Relaxed structures from a DFT study of the aqueous cleavage of the Si-H bond of Si(BH3⁻)(SiH3)(OH)-H (a cluster model of silicon with boron) by HF; 3 further explicit waters

They can include metastable forms and fragments. Learned potentials proposed many of the starting structures.

The reactants' complex (1 B, 1 F, 15 H, 4 O and 2 Si atoms, charge -1, singlet), relaxed in B3LYP-D4 in a continuum of water:
23
pbc="F F F"
B 1.133 -1.401 0.882
Si 0.168 -1.286 -0.861
O -0.677 0.204 -1.134
Si -1.484 -2.945 -1.192
H 1.002 -1.341 -2.107
F 0.411 2.086 -2.112
O 0.583 1.622 2.059
O 1.513 3.315 0.079
O -1.892 1.203 1.018
H 1.977 -0.499 0.949
H 1.691 -2.502 0.931
H 0.314 -1.299 1.799
H -0.068 1.254 -1.697
H -2.233 -2.816 -2.478
H -2.509 -2.914 -0.107
H -0.897 -4.318 -1.175
H -1.044 1.382 1.504
H -2.352 0.531 1.544
H 0.951 0.747 1.826
H 0.96 2.234 1.381
H 2.478 3.288 -0.013
H 1.17 2.911 -0.748
H -1.198 0.545 -0.35

The products' complex (1 B, 1 F, 15 H, 4 O and 2 Si atoms, charge -1, singlet), relaxed in B3LYP-D4 in a continuum of water:
23
pbc="F F F"
B -0.994 -1.681 -2.11
Si 0.567 -0.877 -1.201
O 0.82 -1.504 0.337
Si 0.666 1.49 -0.961
H -2.577 1.137 -2.297
F 2.012 -1.186 -1.984
O 2.421 -0.11 2.033
O 0.161 1.1 3.022
O -1.3 -1.02 2.045
H -0.837 -2.906 -2.181
H -1.098 -1.187 -3.237
H -1.994 -1.411 -1.434
H 1.482 -1.043 0.916
H 0.502 2.189 -2.27
H -0.419 1.996 -0.07
H 1.954 1.974 -0.381
H 1.677 0.419 2.417
H -2.071 -0.786 1.505
H 2.976 0.534 1.568
H -2.826 1.856 -2.309
H -0.059 1.895 2.514
H -0.456 0.404 2.685
H -0.607 -1.285 1.394

An intermediate (1 B, 1 F, 15 H, 4 O and 2 Si atoms, charge -1, singlet), relaxed in B3LYP-D4 in a continuum of water:
23
pbc="F F F"
B 2.028 -0.027 1.572
Si 0.394 0.903 1.25
O -1.094 0.284 1.148
Si 0.122 3.162 1.874
H 0.142 2.063 -1.52
F -1.575 -1.932 0.218
O 0.149 -1.334 -3.114
O -2.478 -1.089 -2.101
O 0.798 -2.61 -0.689
H 2.139 -1.221 1.391
H 3.004 0.689 1.473
H 1.507 0.201 2.725
H -1.282 -0.67 0.784
H -0.779 3.26 3.052
H 1.439 3.764 2.202
H -0.487 3.903 0.74
H 1.408 -2.097 -0.134
H -0.797 -1.206 -2.884
H 0.24 1.326 -1.688
H 0.508 -1.773 -2.311
H -3.087 -1.752 -2.459
H -2.2 -1.444 -1.214
H -0.099 -2.4 -0.316

An intermediate (1 B, 1 F, 15 H, 4 O and 2 Si atoms, charge -1, singlet), relaxed in B3LYP-D4 in a continuum of water:
23
pbc="F F F"
B 3.206 0.788 0.809
Si 1.252 0.423 0.555
O 0.739 -1.399 0.437
Si -0.362 2.11 0.187
H 0.737 0.253 2.011
F 1.259 0.132 -1.341
O -2.933 -1.022 -0.705
O -1.009 -0.465 -2.564
O -1.552 -2.008 1.384
H 3.296 1.621 1.724
H 3.736 -0.271 1.18
H 3.766 1.207 -0.211
H 0.734 -1.745 -0.472
H -1.766 1.59 0.185
H -0.319 3.097 1.313
H -0.243 2.915 -1.068
H -0.137 -0.253 -2.146
H -2.13 -1.635 0.661
H -3.29 -0.153 -0.464
H -0.837 -1.219 -3.147
H -2.233 -0.823 -1.379
H -1.757 -1.487 2.176
H -0.158 -1.656 0.874
